Relaxed structures: RbMgCuTe2

A uniaxial stress strained RbMgCuTe2 along [110]. Positive strain is tensile. The atoms and the rest of the lattice relaxed, so that the only stress is the imposed one.

RbMgCuTe2 (I-4m2), relaxed in HSE06 (VASP):
{"group": "I-4m2", "cell": {"a": 4.436, "c": 15.49}, "sites": [["Cu", "2c", 0, 0.5, 0.25], ["Mg", "2d", 0, 0.5, 0.75], ["Rb", "2a", 0, 0, 0], ["Te", "4e", 0, 0, 0.3561]]}

RbMgCuTe2 (I-4m2), relaxed in OFR2 (VASP):
{"group": "I-4m2", "cell": {"a": 4.361, "c": 15.207}, "sites": [["Cu", "2c", 0, 0.5, 0.25], ["Mg", "2d", 0, 0.5, 0.75], ["Rb", "2a", 0, 0, 0], ["Te", "4e", 0, 0, 0.3584]]}

RbMgCuTe2 (I-4m2), +1% uniaxial strain along [110], relaxed in HSE06 (VASP):
{"group": "F222", "cell": {"a": 6.241, "b": 6.335, "c": 15.473}, "sites": [["Cu", "4d", 0.25, 0.25, 0.75], ["Mg", "4c", 0.25, 0.25, 0.25], ["Rb", "4a", 0, 0, 0], ["Te", "8g", 0, 0, 0.356]]}

RbMgCuTe2 (I-4m2), +1% uniaxial strain along [110], relaxed in PBEsol (VASP):
{"group": "F222", "cell": {"a": 6.132, "b": 6.228, "c": 15.186}, "sites": [["Cu", "4d", 0.25, 0.25, 0.75], ["Mg", "4c", 0.25, 0.25, 0.25], ["Rb", "4a", 0, 0, 0], ["Te", "8g", 0, 0, 0.359]]}

RbMgCuTe2 (I-4m2), +1% uniaxial strain along [110], relaxed in r2SCAN (VASP):
{"group": "F222", "cell": {"a": 6.207, "b": 6.305, "c": 15.429}, "sites": [["Cu", "4d", 0.25, 0.25, 0.75], ["Mg", "4c", 0.25, 0.25, 0.25], ["Rb", "4a", 0, 0, 0], ["Te", "8g", 0, 0, 0.3564]]}

RbMgCuTe2 (I-4m2), +1% uniaxial strain along [110], relaxed in OFR2 (VASP):
{"group": "F222", "cell": {"a": 6.134, "b": 6.226, "c": 15.185}, "sites": [["Cu", "4d", 0.25, 0.25, 0.75], ["Mg", "4c", 0.25, 0.25, 0.25], ["Rb", "4a", 0, 0, 0], ["Te", "8g", 0, 0, 0.3583]]}

RbMgCuTe2 (I-4m2), +2% uniaxial strain along [110], relaxed in PBEsol (VASP):
{"group": "F222", "cell": {"a": 6.099, "b": 6.29, "c": 15.168}, "sites": [["Cu", "4d", 0.25, 0.25, 0.75], ["Mg", "4c", 0.25, 0.25, 0.25], ["Rb", "4a", 0, 0, 0], ["Te", "8g", 0, 0, 0.3588]]}

RbMgCuTe2 (I-4m2), +2% uniaxial strain along [110], relaxed in r2SCAN (VASP):
{"group": "F222", "cell": {"a": 6.174, "b": 6.368, "c": 15.417}, "sites": [["Cu", "4d", 0.25, 0.25, 0.75], ["Mg", "4c", 0.25, 0.25, 0.25], ["Rb", "4a", 0, 0, 0], ["Te", "8g", 0, 0, 0.3562]]}

RbMgCuTe2 (I-4m2), +2% uniaxial strain along [110], relaxed in OFR2 (VASP):
{"group": "F222", "cell": {"a": 6.093, "b": 6.288, "c": 15.152}, "sites": [["Cu", "4d", 0.25, 0.25, 0.75], ["Mg", "4c", 0.25, 0.25, 0.25], ["Rb", "4a", 0, 0, 0], ["Te", "8g", 0, 0, 0.3582]]}

RbMgCuTe2 (I-4m2), +3% uniaxial strain along [110], relaxed in HSE06 (VASP):
{"group": "F222", "cell": {"a": 6.182, "b": 6.461, "c": 15.465}, "sites": [["Cu", "4d", 0.25, 0.25, 0.75], ["Mg", "4c", 0.25, 0.25, 0.25], ["Rb", "4a", 0, 0, 0], ["Te", "8g", 0, 0, 0.3555]]}

RbMgCuTe2 (I-4m2), +3% uniaxial strain along [110], relaxed in PBEsol (VASP):
{"group": "F222", "cell": {"a": 6.067, "b": 6.351, "c": 15.156}, "sites": [["Cu", "4d", 0.25, 0.25, 0.75], ["Mg", "4c", 0.25, 0.25, 0.25], ["Rb", "4a", 0, 0, 0], ["Te", "8g", 0, 0, 0.3586]]}

RbMgCuTe2 (I-4m2), +3% uniaxial strain along [110], relaxed in r2SCAN (VASP):
{"group": "F222", "cell": {"a": 6.141, "b": 6.43, "c": 15.403}, "sites": [["Cu", "4d", 0.25, 0.25, 0.75], ["Mg", "4c", 0.25, 0.25, 0.25], ["Rb", "4a", 0, 0, 0], ["Te", "8g", 0, 0, 0.356]]}

RbMgCuTe2 (I-4m2), +3% uniaxial strain along [110], relaxed in OFR2 (VASP):
{"group": "F222", "cell": {"a": 6.061, "b": 6.35, "c": 15.143}, "sites": [["Cu", "4d", 0.25, 0.25, 0.75], ["Mg", "4c", 0.25, 0.25, 0.25], ["Rb", "4a", 0, 0, 0], ["Te", "8g", 0, 0, 0.358]]}

RbMgCuTe2 (I-4m2), +3% uniaxial strain along [110], other dimensions held, relaxed in HSE06 (VASP):
{"group": "F222", "cell": {"a": 6.273, "b": 6.461, "c": 15.482}, "sites": [["Cu", "4d", 0.25, 0.25, 0.75], ["Mg", "4c", 0.25, 0.25, 0.25], ["Rb", "4a", 0, 0, 0], ["Te", "8g", 0, 0, 0.3548]]}

RbMgCuTe2 (I-4m2), +3% uniaxial strain along [110], other dimensions held, relaxed in PBEsol (VASP):
{"group": "F222", "cell": {"a": 6.166, "b": 6.351, "c": 15.208}, "sites": [["Cu", "4d", 0.25, 0.25, 0.75], ["Mg", "4c", 0.25, 0.25, 0.25], ["Rb", "4a", 0, 0, 0], ["Te", "8g", 0, 0, 0.3576]]}

RbMgCuTe2 (I-4m2), +3% uniaxial strain along [110], other dimensions held, relaxed in r2SCAN (VASP):
{"group": "F222", "cell": {"a": 6.243, "b": 6.43, "c": 15.453}, "sites": [["Cu", "4d", 0.25, 0.25, 0.75], ["Mg", "4c", 0.25, 0.25, 0.25], ["Rb", "4a", 0, 0, 0], ["Te", "8g", 0, 0, 0.355]]}

RbMgCuTe2 (I-4m2), +3% uniaxial strain along [110], other dimensions held, relaxed in OFR2 (VASP):
{"group": "F222", "cell": {"a": 6.165, "b": 6.35, "c": 15.197}, "sites": [["Cu", "4d", 0.25, 0.25, 0.75], ["Mg", "4c", 0.25, 0.25, 0.25], ["Rb", "4a", 0, 0, 0], ["Te", "8g", 0, 0, 0.357]]}
